Relaxed structures from a DFT study of interstitial H in amorphous In-Ga-Zn oxide (In:Ga:Zn = 2:3:1)

They can include metastable forms and reference structures, such as a clean host or a free molecule. Learned potentials proposed many of the starting structures, and made any amorphous part.

A periodic cell (Ga36HIn24O102Zn12, charge -1), relaxed in HSE06:
175
Lattice="12.9819 0 0 0 12.9819 0 0 0 12.9819" pbc="T T T"
O 10.466 10.754 0.028
O 8.557 12.786 0.005
In 10.644 0.109 0.086
O 0.333 9.479 0.193
Ga 8.659 4.781 0.356
Ga 2.87 3.244 0.533
O 2.121 11.869 0.661
O 3.595 9.065 0.768
O 7.153 3.821 0.878
O 7.02 10.869 0.871
In 1.177 0.721 1.028
O 6.572 7.938 1.047
Ga 8.812 10.569 0.991
O 12.972 2.463 1.123
Ga 0.361 6.096 1.073
O 1.787 4.655 1.199
O 11.749 7.223 1.21
In 11.414 9.232 1.285
In 6.821 12.906 1.348
O 4.324 4.179 1.366
O 10.088 4.232 1.364
Ga 3.253 5.807 1.365
O 9.296 8.831 1.431
In 3.867 11.062 1.466
Zn 1.725 9.071 1.557
O 2.851 1.846 1.849
Ga 4.971 8.311 1.824
O 1.661 7.183 1.917
O 10.379 1.079 1.988
O 4.902 12.681 2.147
Ga 5.887 3.942 2.239
Ga 7.967 7.846 2.255
Ga 9.904 2.802 2.497
O 4.303 6.779 2.531
Ga 12.887 3.445 2.626
O 12.572 5.231 2.582
O 8.498 6.112 2.569
In 10.65 6.171 2.616
O 9.637 11.183 2.606
Ga 4.246 1.232 2.883
O 4.991 9.801 2.896
O 12.559 9.972 2.947
O 0.809 0.014 3.045
O 7.962 0.425 3.065
O 5.757 2.275 3.105
O 2.427 10.35 3.1
Ga 9.739 12.874 3.242
O 8.387 3.137 3.547
Ga 0.851 11.217 3.517
O 11.323 3.068 3.69
O 6.178 5.034 3.655
O 7.854 8.761 3.842
Zn 1.558 7.083 3.853
O 10.758 7.953 3.921
O 1.042 2.932 3.994
Ga 8.023 4.943 4.095
Zn 9.393 9.9 4.073
Ga 1.57 1.201 4.249
Ga 7.204 1.687 4.218
O 2.442 5.454 4.4
Ga 3.923 9.774 4.396
O 3.372 0.938 4.474
In 4.447 6.203 4.529
O 9.912 5.414 4.593
Ga 12.085 9.109 4.59
O 3.27 8.081 4.796
O 10.558 0.067 4.861
O 6.079 0.265 4.911
O 0.464 8.037 5.145
Ga 11.148 4.175 5.162
Ga 1.323 4.317 5.229
O 0.498 11.063 5.34
O 10.813 10.157 5.429
Zn 9.971 7.192 5.545
O 6.037 7.302 5.478
Ga 7.105 8.81 5.544
O 5.596 10.094 5.528
O 12.659 5.054 5.701
O 0.933 0.543 5.833
O 8.097 10.698 5.755
Ga 6.61 11.737 5.761
O 7.92 1.992 6.012
O 7.62 4.866 5.965
O 3.067 10.537 6.015
Zn 12.087 12.336 5.978
In 4.604 0.99 6.279
In 9.859 1.252 6.369
O 4.586 5.263 6.428
In 2.064 8.498 6.452
Ga 1.854 11.917 6.473
O 10.521 3.213 6.578
O 8.552 8.097 6.59
O 1.846 3.437 6.739
Ga 6.293 5.935 6.677
H 4.948 2.591 6.754
In 9.697 10.674 7.129
Ga 7.739 3.447 7.166
O 10.832 7.113 7.329
O 5.726 12.24 7.326
O 2.996 0.235 7.352
O 11.932 0.952 7.394
O 1.786 6.424 7.406
In 4.674 10.258 7.508
In 0.958 1.761 7.574
In 12.679 6.284 7.578
O 9.295 12.711 7.666
In 3.145 4.836 7.802
O 3.658 8.47 8.027
O 0.745 8.848 8.05
O 11.583 11.255 7.972
O 1.301 11.65 8.246
O 6.362 3.588 8.335
O 6.7 6.453 8.327
Ga 9.3 7.67 8.267
Ga 10.689 3.692 8.39
O 6.331 9.304 8.351
O 8.894 4.081 8.527
O 12.216 4.587 8.711
Ga 0.048 10.394 8.713
O 9.416 9.511 8.908
In 10.896 0.089 8.986
O 3.159 3.368 9.177
O 4.035 11.284 9.216
Ga 2.629 12.742 9.192
Zn 4.983 2.718 9.347
In 2.158 7.604 9.257
In 5.37 7.688 9.346
Zn 5.674 12.521 9.259
O 1.495 1.282 9.504
O 10.551 2.161 9.455
Zn 7.548 9.913 9.621
O 3.731 6.193 9.698
O 0.262 6.802 9.747
In 7.367 5.074 9.782
O 8.987 6.694 9.777
O 4.461 0.88 10
O 6.999 11.71 10.41
O 12.549 10.235 10.53
Ga 2.112 2.766 10.649
Ga 12.758 5.204 10.653
O 10.002 12.174 10.659
O 7.962 1.548 10.776
O 5.692 3.94 10.834
Ga 3.609 10.461 10.828
Ga 9.513 2.634 10.892
O 2.24 8.953 10.939
O 2.337 11.916 10.916
O 6.167 6.512 10.987
O 4.966 9.121 10.982
In 10.204 10.004 10.968
O 0.47 3.545 11.056
Ga 8.276 12.781 11.146
O 11.038 5.01 11.266
Ga 4.394 5.261 11.278
Ga 10.05 6.538 11.301
O 10.964 8.14 11.414
O 8.439 4.01 11.53
In 0.071 8.179 11.476
O 8.042 9.387 11.47
O 3.213 3.877 11.781
In 3.962 0.355 12.014
Zn 6.343 10.421 12.04
In 6.711 2.721 12.104
Zn 3.66 8.095 12.072
In 0.741 11.261 12.086
O 10.574 2.013 12.23
O 0.475 6.278 12.224
Zn 7.279 7.601 12.162
O 2.344 1.626 12.293
O 4.573 11.364 12.3
Zn 12.226 2.916 12.372
O 3.887 6.371 12.689
O 8.813 6.467 12.683
O 12.636 12.848 12.782
O 5.747 1.121 12.913

A periodic cell (Ga36HIn24O102Zn12, charge -1), relaxed in r2SCAN:
175
Lattice="12.9819 0 0 0 12.9819 0 0 0 12.9819" pbc="T T T"
O 10.492 10.732 0.026
In 10.619 0.146 0.17
O 0.388 9.494 0.185
Ga 8.598 4.745 0.391
Ga 2.852 3.228 0.53
O 2.264 12.062 0.58
O 3.614 9.045 0.74
O 6.956 10.792 0.838
O 7.056 3.804 0.856
Ga 0.357 6.085 1.042
Ga 8.791 10.618 0.974
In 1.071 0.804 1.086
O 12.799 2.519 1.096
O 6.593 7.882 1.071
In 6.696 12.87 1.13
O 1.754 4.64 1.162
O 11.729 7.188 1.184
In 11.423 9.208 1.227
O 10.076 4.152 1.311
O 4.284 4.17 1.381
Ga 3.224 5.798 1.369
O 9.289 8.857 1.448
In 3.916 11.051 1.448
Zn 1.76 9.05 1.544
Ga 4.983 8.289 1.813
O 2.785 1.876 1.898
O 1.667 7.17 1.886
O 10.411 0.985 2.095
Ga 5.839 3.938 2.264
Ga 7.991 7.834 2.283
O 4.895 12.679 2.254
O 7.881 0.779 2.527
Ga 9.898 2.718 2.468
O 4.289 6.772 2.529
Ga 12.836 3.456 2.629
O 12.597 5.262 2.608
O 8.522 6.077 2.56
In 10.661 6.128 2.638
O 9.498 11.22 2.639
Ga 4.154 1.237 2.922
O 5.041 9.789 2.869
O 12.575 9.947 2.925
O 2.455 10.356 3.018
O 0.806 0.02 3.095
O 5.629 2.322 3.249
Ga 9.455 12.885 3.362
Ga 0.888 11.199 3.471
O 8.439 3.127 3.595
O 6.2 5.077 3.63
O 11.286 3.097 3.666
Zn 1.597 7.135 3.823
O 7.931 8.728 3.898
Ga 7.22 1.67 4.03
O 1.002 2.927 3.977
O 10.747 7.962 3.952
Zn 9.5 9.824 3.995
Ga 8.02 4.906 4.142
Ga 1.505 1.212 4.361
O 2.442 5.492 4.358
Ga 4.021 9.831 4.395
In 4.465 6.222 4.543
O 3.328 1.007 4.569
O 9.901 5.377 4.635
Ga 12.12 9.094 4.583
O 10.639 0.264 4.843
O 3.284 8.151 4.764
O 8.044 12.878 4.825
H 5.652 0.164 4.945
O 0.474 8.002 5.145
Ga 11.07 4.055 5.216
Ga 1.325 4.332 5.169
O 0.581 11.043 5.303
O 10.889 10.259 5.372
Zn 9.94 7.134 5.544
O 5.978 7.475 5.452
O 5.688 10.252 5.458
Ga 7.18 8.856 5.608
Zn 12.065 12.276 5.635
O 12.623 4.902 5.773
Ga 6.876 11.788 5.768
O 7.422 2.034 5.909
O 0.843 0.552 5.958
O 7.532 4.828 5.996
O 3.138 10.628 5.99
O 8.131 10.431 6.11
In 9.338 1.2 6.204
In 4.762 1.014 6.309
O 4.74 5.366 6.437
In 2.086 8.573 6.428
O 2.116 3.449 6.542
Ga 1.885 11.989 6.466
O 10.365 3.059 6.586
Ga 6.493 6.198 6.637
O 8.388 7.653 6.659
Ga 7.017 3.369 7.113
In 9.877 10.745 7.179
O 10.925 7.253 7.258
O 5.92 12.324 7.32
O 3.077 0.377 7.382
O 1.813 6.431 7.352
In 4.776 10.296 7.449
O 5.284 2.658 7.484
In 12.695 6.266 7.536
In 1.416 1.9 7.73
In 3.254 4.854 7.726
O 9.416 12.765 7.68
O 11.773 11.461 7.877
O 12.334 1.598 7.974
O 3.673 8.518 8.007
O 0.741 8.881 8.019
Ga 11.312 3.133 8.214
O 1.492 11.615 8.245
Ga 9.399 7.619 8.262
O 6.373 9.215 8.286
O 6.538 6.305 8.408
O 7.906 3.587 8.649
O 12.202 4.608 8.734
Ga 0.141 10.464 8.697
O 9.515 9.46 8.867
In 11.049 0.223 8.957
O 2.825 3.344 9.09
In 2.151 7.584 9.196
O 4.16 11.264 9.2
Ga 2.763 12.714 9.238
Zn 4.666 2.604 9.348
In 5.329 7.675 9.34
Zn 5.752 12.56 9.287
O 10.264 2.171 9.373
Zn 7.606 9.843 9.537
O 1.6 1.153 9.691
O 3.713 6.151 9.66
O 0.235 6.806 9.706
O 9.122 6.576 9.753
In 7.425 5.142 9.891
O 4.403 0.781 10.063
O 7.065 11.62 10.339
O 12.578 10.259 10.494
O 10.065 12.145 10.54
O 5.617 3.873 10.558
Ga 12.779 5.207 10.634
Ga 1.985 2.73 10.741
Ga 9.319 2.575 10.842
Ga 3.679 10.409 10.804
O 7.817 1.442 10.858
O 2.266 8.903 10.899
O 2.374 11.793 10.905
O 4.992 9.053 10.982
In 10.249 10.011 10.958
O 0.37 3.53 11.113
O 6.144 6.457 11.06
Ga 8.35 12.697 11.073
Ga 4.388 5.238 11.233
Ga 10.101 6.522 11.378
O 10.998 8.137 11.45
In 0.126 8.203 11.432
O 8.066 9.305 11.4
O 11.119 5.003 11.458
O 8.355 3.988 11.557
O 3.265 3.803 11.743
In 6.538 2.728 12.038
Zn 6.388 10.36 11.976
In 3.749 0.267 12.109
Zn 3.629 8.044 12.065
In 0.757 11.293 12.103
O 10.456 1.981 12.164
O 0.546 6.307 12.195
Zn 7.269 7.593 12.197
O 4.64 11.328 12.283
O 2.217 1.675 12.381
Zn 11.913 3.206 12.447
O 3.863 6.322 12.672
O 8.795 6.432 12.685
O 5.524 1.18 12.915
O 8.574 12.584 12.92
O 12.611 12.796 12.88

A periodic cell (Ga36HIn24O102Zn12, charge -1), relaxed in HSE06:
175
Lattice="12.9819 0 0 0 12.9819 0 0 0 12.9819" pbc="T T T"
O 10.474 10.717 0.026
In 10.614 0.174 0.186
O 0.38 9.505 0.177
Ga 8.603 4.719 0.344
Ga 2.846 3.246 0.527
O 2.253 12.069 0.559
O 3.63 9.059 0.737
O 7.042 3.82 0.818
O 6.966 10.817 0.819
Ga 8.791 10.619 0.986
In 1.08 0.808 1.064
O 12.797 2.505 1.092
O 1.753 4.662 1.143
Ga 0.346 6.096 1.053
O 6.596 7.9 1.103
In 6.684 12.874 1.138
O 11.724 7.208 1.224
In 11.421 9.217 1.223
O 10.037 4.161 1.328
O 4.275 4.191 1.375
Ga 3.224 5.812 1.35
O 9.289 8.867 1.485
Zn 1.764 9.045 1.516
In 3.887 11.064 1.451
Ga 4.98 8.308 1.825
O 2.772 1.891 1.883
O 1.658 7.176 1.888
O 10.318 1.005 2.084
Ga 5.84 3.956 2.239
O 4.862 12.699 2.217
Ga 7.986 7.853 2.321
Ga 9.851 2.737 2.486
O 4.266 6.795 2.529
O 7.808 0.726 2.608
Ga 12.8 3.439 2.624
O 12.561 5.239 2.578
O 8.527 6.116 2.626
O 9.492 11.224 2.641
In 10.647 6.138 2.652
Ga 4.143 1.257 2.91
O 5.02 9.813 2.874
O 12.536 9.968 2.924
O 2.43 10.346 2.979
O 0.797 0.019 3.071
O 5.609 2.352 3.204
Ga 0.882 11.197 3.438
Ga 9.401 12.878 3.369
O 8.371 3.134 3.563
O 6.186 5.092 3.612
O 11.26 3.088 3.665
Zn 1.63 7.148 3.824
O 7.927 8.756 3.93
O 0.976 2.926 3.971
O 10.75 7.955 3.99
Zn 9.521 9.815 3.986
Ga 7.148 1.665 4.072
Ga 8.002 4.906 4.145
Ga 1.493 1.21 4.335
O 2.439 5.494 4.374
Ga 4.056 9.823 4.424
O 3.307 1.009 4.545
In 4.466 6.214 4.528
Ga 12.123 9.098 4.576
O 9.898 5.35 4.652
O 10.631 0.272 4.798
O 3.308 8.154 4.786
H 5.705 0.453 4.887
O 8.043 12.8 4.886
O 0.505 8.045 5.123
Ga 11.074 4.041 5.222
Ga 1.318 4.325 5.162
O 0.594 11.067 5.273
O 10.906 10.274 5.376
O 5.99 7.443 5.465
O 5.718 10.232 5.489
Zn 9.962 7.095 5.573
Zn 12.064 12.278 5.551
Ga 7.212 8.801 5.653
O 12.621 4.901 5.77
O 0.84 0.558 5.939
O 7.53 2.047 5.904
Ga 6.955 11.707 5.854
O 7.495 4.807 5.992
O 3.15 10.633 5.98
In 9.379 1.165 6.195
O 8.155 10.35 6.228
In 4.75 1.022 6.298
O 4.691 5.354 6.423
In 2.09 8.564 6.432
Ga 1.883 11.991 6.449
O 10.411 3.019 6.587
O 2.078 3.457 6.562
Ga 6.434 6.143 6.648
O 8.413 7.613 6.684
Ga 7.075 3.338 7.125
In 9.931 10.709 7.204
O 10.954 7.239 7.283
O 5.903 12.321 7.28
O 3.078 0.383 7.358
O 1.793 6.437 7.366
O 5.351 2.619 7.481
In 4.767 10.276 7.453
In 12.694 6.221 7.563
In 1.408 1.879 7.707
In 3.218 4.873 7.725
O 9.456 12.731 7.655
O 11.779 11.431 7.938
O 12.348 1.567 8.011
O 3.668 8.512 7.999
O 0.78 8.902 8.031
Ga 11.328 3.102 8.222
O 1.496 11.638 8.23
Ga 9.422 7.605 8.274
O 6.353 9.209 8.31
O 6.493 6.281 8.412
O 7.933 3.605 8.665
O 12.201 4.583 8.748
Ga 0.174 10.471 8.721
O 9.526 9.438 8.885
In 11.044 0.196 8.96
O 2.869 3.373 9.09
In 2.15 7.598 9.2
O 4.154 11.264 9.185
Ga 2.772 12.723 9.226
Zn 4.688 2.61 9.328
Zn 5.752 12.55 9.268
O 10.263 2.139 9.359
In 5.325 7.673 9.35
Zn 7.616 9.84 9.533
O 1.639 1.184 9.665
O 3.706 6.175 9.668
O 0.248 6.801 9.714
O 9.119 6.567 9.757
In 7.42 5.152 9.889
O 4.412 0.778 10.048
O 7.069 11.626 10.329
O 12.604 10.256 10.511
O 10.049 12.122 10.532
O 5.624 3.877 10.568
Ga 2.012 2.746 10.726
Ga 12.79 5.222 10.661
Ga 9.317 2.563 10.816
Ga 3.67 10.419 10.795
O 7.821 1.436 10.854
O 2.269 8.905 10.898
O 2.363 11.799 10.89
O 4.987 9.068 10.97
In 10.233 10.002 10.972
O 0.4 3.548 11.111
O 6.15 6.466 11.057
Ga 8.351 12.692 11.084
Ga 4.386 5.243 11.225
Ga 10.103 6.521 11.375
O 10.999 8.137 11.437
In 0.122 8.217 11.429
O 8.06 9.309 11.404
O 8.363 3.975 11.536
O 11.127 5.011 11.46
O 3.273 3.809 11.743
In 6.542 2.721 12.021
Zn 6.38 10.378 11.966
In 3.761 0.272 12.09
O 10.469 1.975 12.132
Zn 3.645 8.059 12.062
In 0.754 11.303 12.102
O 0.518 6.334 12.209
Zn 7.272 7.59 12.219
O 4.619 11.335 12.275
O 2.239 1.677 12.366
Zn 11.942 3.175 12.416
O 3.863 6.33 12.658
O 8.797 6.419 12.68
O 5.548 1.164 12.885
O 8.582 12.61 12.927
O 12.596 12.788 12.895

A periodic cell (Ga36HIn24O102Zn12, charge -1), relaxed in r2SCAN:
175
Lattice="12.9819 0 0 0 12.9819 0 0 0 12.9819" pbc="T T T"
In 10.636 0.159 0.014
O 10.438 10.814 0.052
O 0.293 9.483 0.199
Ga 2.825 3.192 0.546
Ga 8.524 5.036 0.577
O 2.268 11.917 0.57
O 3.557 9.007 0.74
O 7.05 3.938 0.792
Ga 0.292 6.021 1.043
O 6.574 7.983 1.009
O 7.13 11.023 0.973
In 1.156 0.638 1.122
O 1.71 4.615 1.105
Ga 8.879 10.638 1.142
O 12.939 2.366 1.217
O 11.714 7.202 1.203
In 6.836 0.13 1.298
O 10.024 4.229 1.337
Ga 3.173 5.784 1.346
In 11.417 9.235 1.306
O 4.215 4.16 1.411
In 3.929 10.967 1.45
O 9.305 8.867 1.455
Zn 1.69 9.034 1.542
Ga 4.946 8.238 1.772
O 2.749 1.853 1.946
O 1.626 7.129 1.856
O 4.822 12.717 1.916
O 10.396 1.053 1.985
Ga 5.826 3.893 2.168
Ga 7.969 7.85 2.219
Ga 9.845 2.772 2.448
O 8.455 6.07 2.373
O 4.281 6.726 2.51
O 12.551 5.191 2.592
In 10.626 6.116 2.624
O 5.785 2.083 2.681
Ga 12.815 3.393 2.675
O 9.763 11.185 2.724
Ga 4.177 1.165 2.856
O 5.036 9.729 2.869
O 12.604 9.89 2.985
O 8.007 0.407 3.057
O 2.454 10.287 3.065
O 0.822 12.923 3.137
Ga 9.794 12.91 3.329
O 8.337 3.028 3.558
O 6.164 4.943 3.615
Ga 0.898 11.131 3.579
O 11.231 3.059 3.676
Zn 1.572 7.103 3.814
O 10.743 7.865 3.941
O 7.904 8.676 3.856
O 0.958 2.881 4.043
Ga 6.988 1.613 4.077
Ga 7.933 4.753 4.208
Zn 9.379 9.906 4.163
Ga 1.566 1.181 4.333
O 2.398 5.43 4.298
Ga 3.975 9.713 4.379
O 3.392 0.96 4.516
In 4.414 6.089 4.511
O 9.774 5.351 4.574
Ga 12.065 9.015 4.603
O 6.001 12.959 4.663
O 3.271 8.044 4.795
O 10.514 0.116 5.025
O 0.468 7.974 5.145
Ga 11.05 4.111 5.184
Ga 1.277 4.327 5.185
O 6.047 2.479 5.436
O 6.069 7.117 5.402
O 0.592 11.028 5.399
Zn 9.907 7.117 5.534
Ga 7.099 8.64 5.532
O 5.665 9.909 5.503
O 10.87 10.117 5.465
Ga 6.65 11.571 5.599
O 12.586 5.015 5.68
O 8.213 10.662 5.743
O 0.91 0.54 5.947
Zn 12.135 12.35 5.875
O 3.178 10.594 5.968
O 7.595 4.598 6.078
In 4.827 0.93 6.24
In 9.25 1.331 6.286
O 4.6 5.105 6.412
In 2.048 8.583 6.433
Ga 1.95 11.966 6.491
O 10.498 3.13 6.598
O 2.005 3.496 6.617
Ga 6.323 5.79 6.635
O 8.45 7.893 6.602
Ga 7.148 2.87 6.926
In 9.817 10.88 7.127
O 5.86 12.108 7.199
O 10.842 7.17 7.277
O 3.126 0.37 7.369
O 1.778 6.485 7.354
In 12.668 6.302 7.521
In 4.756 10.253 7.507
In 1.458 1.841 7.722
In 3.117 4.9 7.815
O 11.783 11.559 7.831
O 9.408 12.833 7.787
O 12.365 1.514 7.925
O 5.842 1.813 7.985
O 3.622 8.51 8.021
O 0.678 8.908 8.008
Ga 11.476 3.13 8.159
Ga 9.36 7.782 8.232
O 6.385 9.2 8.343
O 1.551 11.594 8.27
O 6.434 6.216 8.35
O 7.861 3.572 8.579
O 12.505 4.52 8.639
Ga 0.113 10.516 8.68
O 9.47 9.614 8.845
In 11.042 0.308 9.024
O 2.978 3.249 9.061
Zn 5.84 12.877 9.063
H 7.905 2.788 9.176
In 2.061 7.628 9.229
O 4.287 11.366 9.201
In 5.284 7.655 9.302
Ga 2.828 12.712 9.291
O 10.409 2.367 9.431
Zn 4.788 2.581 9.416
Zn 7.535 10.063 9.529
O 1.603 1.12 9.693
O 3.634 6.127 9.659
O 8.972 6.714 9.675
O 0.141 6.778 9.694
In 7.382 5.226 9.898
O 4.351 0.789 10.177
O 7.114 11.903 10.267
O 12.481 10.355 10.461
O 8.064 1.804 10.639
O 5.666 3.942 10.566
Ga 12.722 5.118 10.551
Ga 2.12 2.658 10.711
O 10.114 12.323 10.676
Ga 3.911 10.545 10.813
O 4.774 8.96 10.908
O 2.456 11.707 10.921
Ga 8.373 0.063 10.994
Ga 9.804 3.139 10.978
O 0.475 3.483 11.043
O 10.901 4.921 11.028
O 6.111 6.547 11.029
O 1.967 8.751 10.987
In 10.23 10.12 10.954
Ga 4.366 5.244 11.235
Ga 10.005 6.544 11.246
O 10.899 8.166 11.344
O 8.005 9.499 11.389
In 12.976 8.107 11.472
O 8.4 4.214 11.553
O 3.297 3.769 11.748
In 6.764 2.806 11.979
Zn 3.447 8.045 12.032
In 0.783 11.223 12.04
Zn 7.221 7.746 12.115
Zn 6.651 10.76 12.072
In 3.937 0.306 12.215
O 10.676 2.116 12.214
O 0.257 6.145 12.182
O 4.801 11.332 12.308
O 2.283 1.617 12.407
Zn 12.421 2.783 12.436
O 8.781 6.6 12.621
O 3.818 6.328 12.659
O 5.76 1.23 12.809
O 12.662 12.809 12.796
O 8.523 0.039 12.861

A periodic cell (Ga36HIn24O102Zn12, charge -1), relaxed in HSE06:
175
Lattice="12.9819 0 0 0 12.9819 0 0 0 12.9819" pbc="T T T"
In 10.652 0.176 0.015
O 10.464 10.813 0.036
O 0.253 9.451 0.17
Ga 2.824 3.194 0.571
Ga 8.533 5.084 0.604
O 3.568 9.02 0.747
O 2.097 11.747 0.681
O 7.064 3.974 0.787
O 6.576 8.007 1.022
O 7.136 11.03 0.965
In 1.183 0.603 1.106
O 1.733 4.632 1.113
Ga 0.302 6.027 1.053
Ga 8.898 10.674 1.109
O 0.008 2.351 1.213
O 11.72 7.203 1.214
In 6.849 0.113 1.303
O 10.011 4.229 1.344
Ga 3.195 5.792 1.342
In 11.416 9.226 1.302
O 4.227 4.16 1.425
O 9.315 8.907 1.453
Zn 1.679 9.06 1.51
In 3.882 10.985 1.458
O 1.632 7.147 1.849
Ga 4.951 8.265 1.788
O 4.78 12.756 1.827
O 10.382 1.071 1.979
O 2.735 1.856 1.957
Ga 5.846 3.897 2.164
Ga 7.989 7.883 2.207
O 8.498 6.12 2.322
Ga 9.84 2.785 2.456
O 4.292 6.739 2.514
O 12.543 5.169 2.568
In 10.636 6.107 2.623
O 5.783 2.087 2.681
Ga 12.823 3.376 2.668
O 9.748 11.215 2.708
Ga 4.176 1.176 2.846
O 5.009 9.763 2.877
O 12.583 9.911 2.975
O 7.995 0.406 3.052
O 2.447 10.27 3.105
O 0.831 12.932 3.134
Ga 9.79 12.928 3.321
O 8.338 3.001 3.58
O 6.195 4.936 3.616
Ga 0.891 11.138 3.571
O 11.236 3.066 3.668
Zn 1.601 7.12 3.808
O 10.774 7.812 3.942
O 7.908 8.684 3.855
O 0.961 2.889 4.048
Ga 6.97 1.592 4.078
Zn 9.346 9.962 4.162
Ga 1.575 1.188 4.319
Ga 7.92 4.688 4.282
O 2.397 5.438 4.318
Ga 3.952 9.714 4.389
O 3.399 0.96 4.502
In 4.412 6.087 4.509
O 9.741 5.325 4.582
Ga 12.056 9.007 4.579
O 5.989 12.935 4.655
O 3.29 8.038 4.822
O 10.515 0.134 5.011
O 0.499 8.026 5.115
Ga 11.049 4.108 5.181
Ga 1.271 4.332 5.193
O 6.047 2.447 5.446
O 6.08 7.075 5.398
O 0.588 11.076 5.391
Zn 9.91 7.113 5.53
Ga 7.088 8.603 5.513
O 5.672 9.883 5.519
O 10.846 10.07 5.457
Ga 6.634 11.55 5.601
O 12.577 5.018 5.68
O 8.229 10.719 5.732
O 0.93 0.569 5.944
Zn 12.154 12.411 5.885
O 3.174 10.585 5.985
O 7.56 4.564 6.124
In 4.823 0.91 6.232
In 9.258 1.322 6.285
O 4.564 5.109 6.412
In 2.046 8.565 6.444
Ga 1.949 11.97 6.491
O 10.528 3.102 6.586
O 1.967 3.514 6.649
O 8.454 7.91 6.592
Ga 6.286 5.764 6.654
Ga 7.153 2.823 6.944
In 9.831 10.873 7.11
O 5.834 12.089 7.189
O 10.847 7.152 7.278
O 3.127 0.372 7.361
O 1.751 6.485 7.369
In 4.742 10.241 7.521
In 12.651 6.262 7.55
In 1.464 1.831 7.716
In 3.095 4.912 7.822
O 11.78 11.556 7.816
O 9.425 12.822 7.761
O 12.378 1.484 7.947
O 5.843 1.787 7.979
O 3.61 8.502 8.032
O 0.699 8.926 8.021
Ga 11.485 3.097 8.156
Ga 9.368 7.789 8.216
O 1.533 11.625 8.269
O 6.393 6.218 8.357
O 6.356 9.211 8.383
O 7.826 3.561 8.603
O 12.502 4.488 8.647
Ga 0.111 10.528 8.676
O 9.47 9.618 8.826
In 11.028 0.292 9.015
Zn 5.841 12.868 9.047
O 3.007 3.278 9.076
H 7.904 2.791 9.206
In 2.045 7.632 9.234
O 4.26 11.371 9.204
In 5.267 7.666 9.325
Ga 2.815 12.705 9.306
O 10.409 2.349 9.423
Zn 4.808 2.593 9.401
Zn 7.547 10.07 9.532
O 8.968 6.707 9.641
O 1.637 1.144 9.683
O 3.619 6.134 9.667
O 0.146 6.744 9.698
In 7.369 5.245 9.889
O 4.373 0.797 10.162
O 7.11 11.917 10.277
O 12.466 10.383 10.447
O 5.663 3.952 10.588
Ga 12.726 5.091 10.562
O 8.089 1.802 10.67
Ga 2.144 2.657 10.714
O 10.105 12.31 10.651
Ga 3.893 10.575 10.829
O 4.742 8.989 10.916
In 10.248 10.119 10.947
O 2.428 11.703 10.943
Ga 8.382 0.058 11.009
Ga 9.809 3.139 10.963
O 10.901 4.915 11.002
O 6.114 6.572 11.018
O 1.934 8.702 11.002
O 0.498 3.466 11.058
Ga 4.343 5.236 11.229
Ga 10 6.533 11.206
O 10.901 8.155 11.289
O 8.01 9.517 11.391
O 8.411 4.233 11.514
In 12.962 8.062 11.483
O 3.297 3.753 11.771
In 6.812 2.855 11.976
Zn 3.443 8.05 12.042
In 0.742 11.209 12.041
Zn 7.227 7.756 12.12
Zn 6.64 10.773 12.071
In 4.073 0.382 12.189
O 10.677 2.119 12.203
O 0.234 6.116 12.194
O 4.779 11.378 12.312
O 2.364 1.566 12.423
Zn 12.433 2.739 12.435
O 8.787 6.604 12.582
O 3.822 6.324 12.651
O 5.867 1.255 12.807
O 12.665 12.849 12.753
O 8.559 12.968 12.871
